Relaxed crystal structures

LaPt5 (P6/mmm), relaxed in PBE:
{"group": "P6/mmm", "cell": {"a": 5.45, "c": 4.44}, "sites": [["La", "1a", 0, 0, 0], ["Pt", "2c", "1/3", "2/3", 0], ["Pt", "3g", 0.5, 0, 0.5]]}

LaIr5 (P6/mmm), relaxed in PBE:
{"group": "P6/mmm", "cell": {"a": 5.381, "c": 4.331}, "sites": [["La", "1a", 0, 0, 0], ["Ir", "2c", "1/3", "2/3", 0], ["Ir", "3g", 0.5, 0, 0.5]]}

LaIr3B2 (P6/mmm), relaxed in PBE:
{"group": "P6/mmm", "cell": {"a": 5.563, "c": 3.149}, "sites": [["La", "1a", 0, 0, 0], ["B", "2c", "1/3", "2/3", 0], ["Ir", "3g", 0.5, 0, 0.5]]}

YIr3B2 (P6/mmm), relaxed in PBE:
{"group": "P6/mmm", "cell": {"a": 5.462, "c": 3.149}, "sites": [["Y", "1a", 0, 0, 0], ["B", "2c", "1/3", "2/3", 0], ["Ir", "3g", 0.5, 0, 0.5]]}

ZrIr3B2 (P6/mmm), relaxed in PBE:
{"group": "P6/mmm", "cell": {"a": 5.442, "c": 3.063}, "sites": [["Zr", "1a", 0, 0, 0], ["B", "2c", "1/3", "2/3", 0], ["Ir", "3g", 0.5, 0, 0.5]]}

ScIr3B2 (P6/mmm), relaxed in PBE:
{"group": "P6/mmm", "cell": {"a": 5.569, "c": 2.916}, "sites": [["Sc", "1a", 0, 0, 0], ["B", "2c", "1/3", "2/3", 0], ["Ir", "3g", 0.5, 0, 0.5]]}

YOs3Si2 (P6/mmm), relaxed in PBE:
{"group": "P6/mmm", "cell": {"a": 5.503, "c": 3.753}, "sites": [["Y", "1a", 0, 0, 0], ["Si", "2c", "1/3", "2/3", 0], ["Os", "3g", 0.5, 0, 0.5]]}
